Relaxed point defects in K4SbBi3O12 (R-3)

Each is one defect in a periodic cell, named by the atoms that it adds and removes. Nearby atoms may have rearranged, and its site needn't be the most stable one. Unless it was free, the lattice is the bulk crystal's, which may come from another functional.

Sb in place of one K atom (Bi12K15O48Sb5, charge +4), loosely relaxed in r2SCAN:
80
Lattice="-5.621 -9.7359 0 -11.2421 0 0 0 -6.4906 -12.1842" pbc="T T T"
K -11.267 -9.795 -11.784
K -13.941 -14.614 -11.687
K -8.453 -14.725 -11.626
K -5.677 -9.62 -11.612
O -6.085 -14.709 -10.461
O -15.224 -12.627 -10.522
O -6.773 -11.817 -10.543
O -8.851 -9.732 -10.531
O -3.228 -9.59 -10.477
O -12.322 -11.799 -10.415
O -12.194 -7.738 -10.417
O -9.751 -12.873 -10.333
O -9.431 -6.833 -10.319
O -12.024 -14.576 -9.815
O -3.988 -6.736 -9.729
Bi -8.475 -11.49 -9.358
O -6.562 -7.805 -9.429
Bi -14.076 -11.348 -9.318
Sb -11.119 -6.458 -9.3
Bi -5.62 -13.036 -9.207
Bi -8.538 -8.295 -9.06
Bi -2.56 -8.087 -9.129
Sb -11.304 -12.862 -9.041
Bi -5.595 -6.22 -8.445
O -10.231 -11.437 -8.196
O -7.368 -12.745 -8.057
O -10.572 -4.982 -8.097
O -4.494 -11.694 -8.034
O -10.233 -7.77 -8
O -1.44 -6.722 -8.034
O -12.892 -12.428 -7.93
O -7.929 -9.918 -7.941
O -13.694 -9.705 -7.879
O -4.987 -4.391 -7.645
K -5.566 -9.696 -6.771
O -4.459 -7.065 -6.748
O -6.935 -6.551 -6.733
K -11.332 -9.776 -6.599
K -2.672 -4.931 -6.575
K -8.538 -4.566 -6.627
K -8.506 -11.452 -5.787
K -14.054 -11.315 -5.691
K -11.196 -6.542 -5.718
Sb -5.643 -6.578 -5.225
O -6.225 -11.199 -4.365
O -9.613 -9.447 -4.397
O -12.41 -8.542 -4.359
O -8.965 -6.472 -4.388
O -9.52 -3.608 -4.358
O -11.786 -11.539 -4.336
O -15.292 -9.509 -4.349
O -6.446 -8.123 -4.296
O -6.425 -4.974 -4.293
O -12.461 -4.629 -4.315
O -3.937 -3.571 -4.279
O -3.926 -6.491 -4.165
Bi -14.11 -8.23 -3.171
Bi -8.495 -8.139 -3.2
Sb -5.559 -3.306 -3.198
Bi -11.289 -3.219 -3.233
Sb -5.569 -9.787 -3.107
Bi -11.267 -9.858 -3.049
Bi -8.511 -4.93 -3.029
Bi -2.862 -4.829 -2.969
O -7.269 -9.486 -2.184
O -7.246 -3.526 -2.189
O -13.49 -6.58 -2.022
O -10.692 -1.602 -2.002
O -12.978 -9.478 -1.875
O -10.078 -8.567 -1.861
O -4.541 -8.572 -1.927
O -7.956 -6.584 -1.853
O -10.202 -4.508 -1.896
O -4.63 -4.502 -1.89
O -1.675 -3.505 -1.878
O -5.063 -1.82 -1.947
K -5.614 -6.573 -0.572
K -8.526 -1.706 -0.603
K -2.796 -1.554 -0.6
K -11.222 -6.545 -0.527

Sb in place of one K atom (Bi12K15O48Sb5, charge +2), loosely relaxed in r2SCAN:
80
Lattice="-5.621 -9.7359 0 -11.2421 0 0 0 -6.4906 -12.1842" pbc="T T T"
K -14.061 -14.665 -11.667
K -11.28 -9.679 -11.69
K -8.386 -14.598 -11.639
K -5.626 -9.732 -11.643
O -6.112 -14.676 -10.371
O -15.184 -12.628 -10.437
O -6.756 -11.797 -10.429
O -8.981 -9.734 -10.392
O -3.335 -9.616 -10.362
O -9.684 -12.826 -10.274
O -12.222 -11.696 -10.306
O -6.77 -7.778 -10.265
O -12.335 -7.727 -10.321
O -9.576 -6.842 -10.325
O -3.941 -6.764 -10.27
O -11.917 -14.481 -10.187
Bi -8.47 -11.43 -9.24
Bi -14.018 -11.318 -9.247
Sb -11.207 -6.494 -9.235
Bi -5.586 -13.029 -9.108
Bi -5.654 -6.429 -9.063
Sb -11.277 -12.96 -9.035
Bi -8.468 -8.146 -9.025
Bi -2.767 -8.026 -9.014
O -10.159 -11.718 -7.962
O -10.267 -7.781 -7.987
O -1.538 -6.655 -7.98
O -10.563 -5.002 -8.036
O -7.32 -12.695 -7.94
O -12.896 -12.587 -7.943
O -4.445 -11.682 -7.948
O -7.937 -9.843 -7.893
O -13.502 -9.726 -7.884
O -5.18 -4.754 -7.824
O -4.426 -7.585 -7.723
O -7.278 -6.908 -7.743
K -5.619 -9.717 -6.691
K -8.383 -4.8 -6.654
K -11.213 -9.784 -6.615
K -2.87 -4.891 -6.647
K -8.445 -11.45 -5.716
K -14.026 -11.326 -5.715
K -11.201 -6.473 -5.723
Sb -5.62 -6.484 -5.123
O -11.806 -11.512 -4.255
O -6.221 -11.146 -4.273
O -15.267 -9.489 -4.283
O -9.552 -9.456 -4.32
O -12.354 -8.508 -4.325
O -8.925 -6.453 -4.324
O -12.462 -4.531 -4.317
O -9.498 -3.592 -4.322
O -3.994 -3.578 -4.25
O -6.44 -8.106 -4.164
O -3.794 -6.479 -4.227
O -6.496 -4.889 -4.13
Bi -11.26 -3.17 -3.181
Bi -14.059 -8.199 -3.143
Bi -8.454 -8.121 -3.125
Sb -5.583 -3.276 -3.108
Bi -11.235 -9.83 -3.008
Sb -5.552 -9.733 -3.022
Bi -8.484 -4.879 -2.96
Bi -2.835 -4.786 -2.957
O -7.241 -9.456 -2.049
O -13.448 -6.533 -1.997
O -7.246 -3.475 -2.04
O -10.615 -1.558 -1.951
O -12.966 -9.473 -1.85
O -4.511 -8.48 -1.894
O -10.213 -4.492 -1.853
O -4.614 -4.521 -1.866
O -1.681 -3.435 -1.858
O -4.999 -1.791 -1.91
O -10.086 -8.495 -1.832
O -7.933 -6.539 -1.791
K -11.244 -6.523 -0.394
K -5.606 -6.543 -0.448
K -8.45 -1.674 -0.41
K -2.816 -1.506 -0.402

Sb in place of one K atom (Bi12K15O48Sb5, charge +3, atomic moments summing to 0.8 μB), loosely relaxed in r2SCAN:
80
Lattice="-5.621 -9.7359 0 -11.2421 0 0 0 -6.4906 -12.1842" pbc="T T T"
K -11.266 -9.782 -11.784
K -8.459 -14.715 -11.656
K -13.951 -14.622 -11.707
K -5.679 -9.63 -11.641
O -6.106 -14.715 -10.451
O -15.224 -12.639 -10.513
O -6.768 -11.816 -10.533
O -8.86 -9.735 -10.523
O -3.255 -9.594 -10.452
O -12.318 -11.784 -10.413
O -12.213 -7.753 -10.389
O -9.748 -12.864 -10.339
O -9.459 -6.838 -10.331
O -12.025 -14.561 -9.837
O -3.988 -6.727 -9.771
O -6.577 -7.796 -9.488
Bi -8.475 -11.489 -9.351
Bi -14.076 -11.347 -9.315
Sb -11.131 -6.467 -9.295
Bi -5.622 -13.045 -9.202
Bi -8.538 -8.285 -9.06
Bi -2.588 -8.077 -9.099
Sb -11.304 -12.862 -9.047
Bi -5.599 -6.225 -8.461
O -10.235 -11.436 -8.194
O -7.372 -12.755 -8.052
O -10.559 -4.99 -8.1
O -4.495 -11.703 -8.027
O -10.241 -7.775 -7.996
O -1.445 -6.706 -8.021
O -12.895 -12.437 -7.934
O -7.925 -9.918 -7.941
O -13.686 -9.713 -7.868
O -4.98 -4.391 -7.668
O -4.448 -7.099 -6.797
O -6.94 -6.557 -6.759
K -5.573 -9.707 -6.746
K -11.324 -9.779 -6.592
K -2.692 -4.932 -6.55
K -8.53 -4.572 -6.606
K -8.508 -11.459 -5.775
K -14.041 -11.307 -5.683
K -11.198 -6.54 -5.706
Sb -5.632 -6.58 -5.26
O -6.247 -11.174 -4.35
O -9.614 -9.46 -4.4
O -12.4 -8.557 -4.37
O -8.972 -6.461 -4.383
O -9.517 -3.577 -4.352
O -11.789 -11.562 -4.338
O -15.294 -9.522 -4.338
O -6.43 -8.116 -4.314
O -6.421 -4.981 -4.303
O -12.448 -4.619 -4.31
O -3.931 -3.572 -4.273
O -3.901 -6.492 -4.209
Bi -14.097 -8.229 -3.178
Bi -8.496 -8.139 -3.205
Sb -5.552 -3.318 -3.194
Bi -11.285 -3.2 -3.227
Bi -11.265 -9.873 -3.055
Sb -5.571 -9.773 -3.095
Bi -8.5 -4.912 -3.025
Bi -2.851 -4.834 -2.96
O -7.254 -9.457 -2.152
O -7.217 -3.529 -2.152
O -13.485 -6.589 -1.998
O -5.038 -1.83 -1.952
O -10.694 -1.583 -1.986
O -12.98 -9.497 -1.882
O -10.085 -8.572 -1.866
O -4.54 -8.553 -1.928
O -10.191 -4.48 -1.884
O -4.631 -4.516 -1.885
O -1.671 -3.5 -1.87
O -7.978 -6.582 -1.845
K -5.631 -6.572 -0.578
K -8.521 -1.72 -0.611
K -2.788 -1.545 -0.589
K -11.212 -6.536 -0.538

Sb in place of one K atom (Bi12K15O48Sb5, charge +1, atomic moments summing to 0.8 μB), loosely relaxed in r2SCAN:
80
Lattice="-5.621 -9.7359 0 -11.2421 0 0 0 -6.4906 -12.1842" pbc="T T T"
K -14.067 -14.664 -11.7
K -8.378 -14.597 -11.667
K -11.285 -9.678 -11.729
K -5.621 -9.739 -11.674
O -6.121 -14.673 -10.359
O -15.184 -12.639 -10.43
O -6.749 -11.79 -10.42
O -8.994 -9.739 -10.395
O -3.332 -9.625 -10.375
O -9.676 -12.825 -10.287
O -12.22 -11.692 -10.315
O -6.773 -7.787 -10.293
O -12.325 -7.729 -10.324
O -9.581 -6.833 -10.327
O -3.934 -6.763 -10.297
O -11.918 -14.481 -10.216
Bi -14.016 -11.323 -9.25
Bi -8.47 -11.433 -9.24
Sb -11.208 -6.492 -9.229
Sb -11.275 -12.966 -9.057
Bi -5.587 -13.029 -9.099
Bi -5.655 -6.434 -9.095
Bi -8.47 -8.146 -9.043
Bi -2.766 -8.03 -9.034
O -12.897 -12.606 -7.96
O -10.167 -11.718 -7.974
O -4.45 -11.666 -7.95
O -10.27 -7.786 -7.993
O -1.545 -6.656 -7.985
O -10.556 -5.002 -8.029
O -7.329 -12.706 -7.939
O -7.934 -9.842 -7.903
O -13.485 -9.73 -7.902
O -5.16 -4.76 -7.867
O -4.435 -7.615 -7.771
O -7.29 -6.895 -7.786
K -5.628 -9.7 -6.656
K -11.208 -9.787 -6.595
K -2.881 -4.902 -6.62
K -8.37 -4.81 -6.624
K -8.447 -11.458 -5.696
K -14.026 -11.318 -5.699
K -11.199 -6.472 -5.691
Sb -5.621 -6.474 -5.084
O -6.241 -11.094 -4.268
O -15.269 -9.496 -4.271
O -9.554 -9.467 -4.321
O -12.347 -8.521 -4.328
O -8.911 -6.45 -4.328
O -12.481 -4.526 -4.325
O -9.498 -3.588 -4.33
O -11.824 -11.537 -4.248
O -3.804 -6.471 -4.212
O -4.002 -3.568 -4.241
O -6.405 -8.085 -4.122
O -6.476 -4.891 -4.106
Bi -11.269 -3.152 -3.198
Bi -14.051 -8.201 -3.13
Bi -8.454 -8.122 -3.116
Sb -5.582 -3.283 -3.092
Bi -11.232 -9.843 -3.005
Sb -5.543 -9.72 -2.997
Bi -8.494 -4.872 -2.945
Bi -2.838 -4.782 -2.938
O -7.218 -9.438 -2.011
O -13.455 -6.534 -1.968
O -7.233 -3.476 -2.012
O -4.5 -8.488 -1.86
O -10.231 -4.477 -1.852
O -1.684 -3.417 -1.856
O -4.994 -1.803 -1.898
O -10.611 -1.549 -1.943
O -12.954 -9.475 -1.837
O -10.08 -8.517 -1.816
O -7.962 -6.537 -1.767
O -4.624 -4.519 -1.842
K -5.62 -6.545 -0.472
K -11.229 -6.529 -0.431
K -8.45 -1.675 -0.434
K -2.818 -1.495 -0.43

One interstitial K atom (Bi24K33O96Sb8, charge +1), relaxed in r2SCAN:
161
Lattice="0 12.9812 6.0921 11.2421 -6.4906 6.0921 11.2421 6.4906 -6.0921" pbc="T T T"
O 10.176 5.215 -4.217
O 12.877 6.2 -4.199
O 10.667 8.039 -4.19
Sb 11.246 6.474 -3.094
Bi 8.475 4.871 -2.972
Bi 14.014 4.878 -2.955
Bi 11.238 9.672 -2.943
O 12.228 5.206 -1.871
O 9.664 6.228 -1.87
O 9.011 3.192 -1.813
O 14.567 3.192 -1.806
O 6.739 5.272 -1.807
O 15.2 6.193 -1.796
O 11.832 7.962 -1.848
O 9.467 10.041 -1.813
O 12.407 11.004 -1.788
K 5.634 3.205 -0.472
K 11.273 3.205 -0.468
K 16.875 3.251 -0.547
K 8.496 7.992 -0.472
K 14.072 8.156 -0.451
K 11.282 13.011 -0.471
K 5.631 9.738 0.004
K 14.029 1.589 0.442
K 19.733 1.612 0.444
K 16.856 6.542 0.444
K 2.79 1.587 0.482
K 8.481 1.642 0.463
K 5.552 6.383 0.482
K 11.29 6.48 0.483
K 8.576 11.348 0.484
K 14.108 11.356 0.48
K 11.221 16.259 0.465
O 4.428 -1.27 1.818
O 15.672 -1.28 1.824
O 18.593 -0.364 1.789
O 7.344 -0.317 1.81
O 16.295 1.721 1.777
O 1.652 3.537 1.828
O 18.484 3.505 1.779
O 12.885 3.566 1.784
O 10.113 4.504 1.802
O 15.844 4.51 1.778
O 21.394 4.472 1.826
O 2.315 6.545 1.822
O 13.557 6.549 1.82
O 19.139 6.54 1.787
O 7.811 6.568 1.826
O 10.05 8.467 1.818
O 12.988 9.389 1.823
O 7.286 13.216 1.825
O 15.77 14.206 1.819
O 7.927 16.242 1.804
O 13.488 16.255 1.809
O 10.184 -1.254 1.889
O 12.882 -0.263 1.898
O 10.681 1.577 1.872
O 5 1.764 1.886
O 7.19 3.481 1.864
O 4.607 4.495 1.887
O 15.827 8.458 1.9
O 18.517 9.444 1.874
O 16.315 11.292 1.89
O 10.688 11.477 1.883
O 12.854 13.187 1.882
O 10.271 14.222 1.864
O 4.637 8.428 2.004
O 7.262 9.538 2.004
O 4.992 11.256 2.002
Bi 16.875 0.038 2.942
Sb 16.873 3.245 2.921
Bi 14.094 4.849 2.94
Bi 19.649 4.853 2.942
Sb 11.237 0.021 2.994
Bi 5.611 0.052 2.968
Bi 2.835 4.844 2.987
Bi 8.375 4.85 2.958
Sb 16.892 9.742 2.996
Bi 11.267 9.767 2.983
Bi 8.493 14.561 2.957
Bi 14.033 14.568 2.967
Bi 8.472 -1.577 3.136
Bi 14.009 -1.575 3.146
Sb 5.608 3.246 3.11
Bi 11.235 3.222 3.116
Bi 14.126 8.136 3.146
Bi 19.665 8.143 3.118
Bi 16.891 12.937 3.136
Sb 11.268 12.968 3.108
Bi 2.852 8.134 3.162
Bi 8.409 8.138 3.161
Sb 5.629 9.74 3.18
Bi 5.628 12.948 3.161
O 17.512 1.731 4.1
O 15.24 3.448 4.097
O 17.863 4.559 4.098
O 12.231 -1.232 4.24
O 9.649 -0.193 4.219
O 11.82 1.513 4.216
O 6.185 1.696 4.215
O 3.983 3.542 4.232
O 6.676 4.527 4.207
O 17.893 8.491 4.218
O 15.308 9.506 4.241
O 17.5 11.225 4.219
O 11.824 11.411 4.227
O 9.622 13.247 4.202
O 12.32 14.244 4.213
O 9.015 -3.263 4.295
O 14.576 -3.253 4.302
O 6.735 -1.213 4.286
O 15.216 -0.228 4.277
O 9.514 3.595 4.278
O 12.45 4.523 4.28
O 3.361 6.446 4.317
O 8.948 6.438 4.28
O 14.69 6.418 4.277
O 20.186 6.439 4.283
O 1.109 8.517 4.279
O 6.658 8.474 4.322
O 12.385 8.483 4.298
O 9.616 9.425 4.314
O 20.85 9.446 4.279
O 4.019 9.481 4.322
O 6.21 11.264 4.323
O 15.158 13.307 4.293
O 3.912 13.352 4.317
O 6.832 14.264 4.28
O 18.073 14.261 4.285
K 11.281 -3.268 5.643
K 8.388 1.631 5.624
K 13.928 1.636 5.623
K 11.21 6.509 5.619
K 16.949 6.6 5.621
K 14.022 11.349 5.644
K 19.712 11.401 5.625
K 5.643 6.447 5.661
K 2.768 11.376 5.662
K 8.474 11.4 5.661
K 11.217 -0.021 6.577
K 8.429 4.827 6.555
K 14.004 4.993 6.573
K 5.629 9.742 6.649
K 11.229 9.784 6.569
K 16.869 9.778 6.575
O 10.092 1.985 7.895
O 13.032 2.944 7.918
O 7.304 6.793 7.902
O 15.764 7.717 7.913
O 7.937 9.798 7.91
O 13.49 9.794 7.917
O 10.668 5.028 7.957
O 12.84 6.758 7.978
O 10.277 7.784 7.978
Bi 11.262 3.317 9.05
Bi 8.489 8.112 9.06
Bi 14.029 8.117 9.078
Sb 11.257 6.516 9.202
O 11.832 4.95 10.298
O 9.626 6.792 10.307
O 12.327 7.776 10.323

One K vacancy (Bi24K31O96Sb8, charge -1), relaxed in r2SCAN:
159
Lattice="0 12.9812 6.0921 11.2421 -6.4906 6.0921 11.2421 6.4906 -6.0921" pbc="T T T"
O 12.871 6.164 -4.265
O 10.172 5.233 -4.223
O 10.682 8.049 -4.217
Sb 11.271 6.49 -3.121
Bi 14.014 4.838 -3.027
Bi 8.477 4.926 -2.966
Bi 11.268 9.683 -2.961
O 14.562 3.158 -1.851
O 12.227 5.179 -1.929
O 15.22 6.082 -1.856
O 9.675 6.307 -1.89
O 11.96 7.964 -1.917
O 9.026 3.233 -1.814
O 6.739 5.271 -1.811
O 9.546 10.039 -1.786
O 12.414 11.06 -1.84
K 5.614 3.249 -0.497
K 11.313 3.212 -0.46
K 8.37 8.09 -0.461
K 11.236 12.991 -0.468
K 16.806 3.618 -0.392
K 14.442 8.003 -0.374
K 2.763 1.573 0.435
K 8.507 1.647 0.443
K 14.084 1.58 0.437
K 19.681 1.669 0.433
K 11.289 6.531 0.434
K 14.099 11.308 0.428
K 5.587 6.54 0.454
K 8.404 11.292 0.466
K 11.191 16.268 0.454
O 4.431 -1.29 1.74
O 7.327 -0.31 1.733
O 15.678 -1.285 1.812
O 10.188 -1.238 1.828
O 18.581 -0.308 1.807
O 10.717 1.573 1.85
O 4.967 1.76 1.815
O 7.194 3.448 1.829
O 12.936 3.542 1.822
O 1.66 3.556 1.782
O 4.615 4.541 1.831
O 10.151 4.488 1.814
O 21.375 4.47 1.827
O 7.847 6.491 1.8
O 2.265 6.565 1.798
O 10.036 8.434 1.81
O 12.95 9.398 1.809
O 7.298 13.289 1.797
O 15.76 14.19 1.792
O 13.478 16.207 1.757
O 7.923 16.294 1.81
O 12.896 -0.301 1.86
O 16.223 1.778 1.913
O 18.466 3.401 1.947
O 13.475 6.544 1.876
O 19.064 6.486 1.857
O 4.53 8.479 1.865
O 15.802 8.457 1.924
O 7.247 9.411 1.872
O 18.501 9.462 1.931
O 5.075 11.293 1.866
O 16.302 11.291 1.893
O 10.596 11.482 1.886
O 12.83 13.14 1.872
O 10.271 14.259 1.874
O 15.91 4.563 1.952
Bi 5.597 0.047 2.921
Bi 2.835 4.878 2.939
Bi 14.019 14.531 2.943
Sb 11.262 0.011 2.961
Bi 16.844 0.055 2.968
Sb 5.583 3.25 3.037
Bi 8.39 4.792 2.951
Bi 19.636 4.816 2.994
Bi 14.109 4.872 2.989
Sb 5.619 9.727 2.976
Sb 16.859 9.733 3.017
Bi 11.218 9.76 2.962
Bi 8.483 14.608 2.957
Bi 8.477 -1.553 3.066
Bi 14.008 -1.627 3.118
Bi 11.264 3.198 3.13
Sb 16.853 3.255 3.147
Bi 8.374 8.088 3.126
Bi 19.598 8.097 3.147
Bi 2.823 8.167 3.12
Bi 14.093 8.151 3.148
Bi 5.643 12.931 3.119
Bi 16.885 12.938 3.13
Sb 11.231 12.966 3.096
O 6.099 1.706 4.148
O 9.029 -3.234 4.24
O 12.209 -1.294 4.182
O 6.788 -1.154 4.228
O 9.661 -0.174 4.163
O 11.909 1.475 4.181
O 17.391 1.673 4.249
O 3.959 3.554 4.167
O 6.655 4.51 4.16
O 6.575 8.431 4.198
O 4.02 9.548 4.194
O 15.261 9.549 4.243
O 6.257 11.208 4.193
O 17.487 11.234 4.229
O 11.769 11.408 4.218
O 9.601 13.283 4.204
O 12.308 14.23 4.195
O 14.562 -3.316 4.267
O 15.191 -0.326 4.293
O 9.479 3.473 4.254
O 15.225 3.552 4.265
O 12.422 4.521 4.299
O 17.956 4.471 4.279
O 8.931 6.399 4.279
O 20.178 6.426 4.321
O 3.384 6.481 4.266
O 14.604 6.475 4.335
O 1.093 8.523 4.282
O 12.346 8.519 4.298
O 17.833 8.471 4.259
O 9.557 9.404 4.287
O 20.799 9.415 4.303
O 3.904 13.288 4.274
O 15.127 13.261 4.262
O 6.814 14.269 4.27
O 18.011 14.348 4.251
K 11.26 -3.277 5.632
K 14.072 1.662 5.636
K 5.65 6.419 5.635
K 16.899 6.444 5.62
K 11.233 6.497 5.619
K 2.738 11.34 5.607
K 13.975 11.345 5.633
K 8.452 11.407 5.605
K 19.696 11.412 5.631
K 8.084 1.382 5.691
K 11.19 0.028 6.533
K 8.413 4.737 6.524
K 5.621 9.713 6.538
K 11.199 9.769 6.542
K 14.104 4.875 6.556
K 16.862 9.732 6.569
O 10.016 1.962 7.907
O 12.929 2.937 7.897
O 7.31 6.773 7.899
O 15.755 7.708 7.895
O 13.476 9.747 7.884
O 7.934 9.801 7.855
O 10.586 5.016 7.977
O 12.821 6.676 7.975
O 10.265 7.784 7.973
Bi 8.464 8.131 9.044
Bi 14.013 8.059 9.045
Bi 11.188 3.291 9.055
Sb 11.216 6.496 9.195
O 11.76 4.933 10.308
O 9.587 6.813 10.306
O 12.305 7.753 10.3
